Relaxed crystal structures

FeRu2Pd (P-6m2), relaxed in r2SCAN:
{"group": "P-6m2", "cell": {"a": 2.705, "c": 8.524}, "sites": [["Fe", "1a", 0, 0, 0], ["Pd", "1b", 0, 0, 0.5], ["Ru", "2h", "1/3", "2/3", 0.2328]]}

PdCrTe2 (P-3m1), relaxed in r2SCAN:
{"group": "P-3m1", "cell": {"a": 4.138, "c": 5.949}, "sites": [["Cr", "1a", 0, 0, 0], ["Pd", "1b", 0, 0, 0.5], ["Te", "2d", "1/3", "2/3", 0.2426]]}

FePdAs (Pm), relaxed in r2SCAN:
{"group": "Pm", "cell": {"a": 6.347, "b": 3.712, "c": 6.639, "beta": 117.82}, "sites": [["Fe", "1a", 0, 0, 0], ["Fe", "1a", 0.1808, 0, 0.6665], ["Fe", "1a", 0.5665, 0, 0.3978], ["Pd", "1b", 0.3482, 0.5, 0.0269], ["Pd", "1b", 0.5731, 0.5, 0.7355], ["Pd", "1b", 0.8526, 0.5, 0.2929], ["As", "1a", 0.6119, 0, 0.0161], ["As", "1b", 0.2551, 0.5, 0.3423], ["As", "1b", 0.9362, 0.5, 0.695]]}

FePdAs (I-4m2), relaxed in r2SCAN:
{"group": "I-4m2", "cell": {"a": 4.001, "c": 6.057}, "sites": [["Fe", "2a", 0, 0, 0], ["Pd", "2b", 0, 0, 0.5], ["As", "2c", 0, 0.5, 0.25]]}

YFePdAs2 (P3m1), relaxed in r2SCAN:
{"group": "P3m1", "cell": {"a": 4.113, "c": 6.629}, "sites": [["Y", "1a", 0, 0, 0], ["As", "1b", "1/3", "2/3", 0.252], ["As", "1c", "2/3", "1/3", 0.7324], ["Fe", "1b", "1/3", "2/3", 0.6166], ["Pd", "1c", "2/3", "1/3", 0.3482]]}

BaFePdAs2 (P3m1), relaxed in r2SCAN:
{"group": "P3m1", "cell": {"a": 4.184, "c": 7.627}, "sites": [["Ba", "1a", 0, 0, 0], ["As", "1b", "1/3", "2/3", 0.2857], ["As", "1c", "2/3", "1/3", 0.6963], ["Fe", "1b", "1/3", "2/3", 0.5967], ["Pd", "1c", "2/3", "1/3", 0.3686]]}
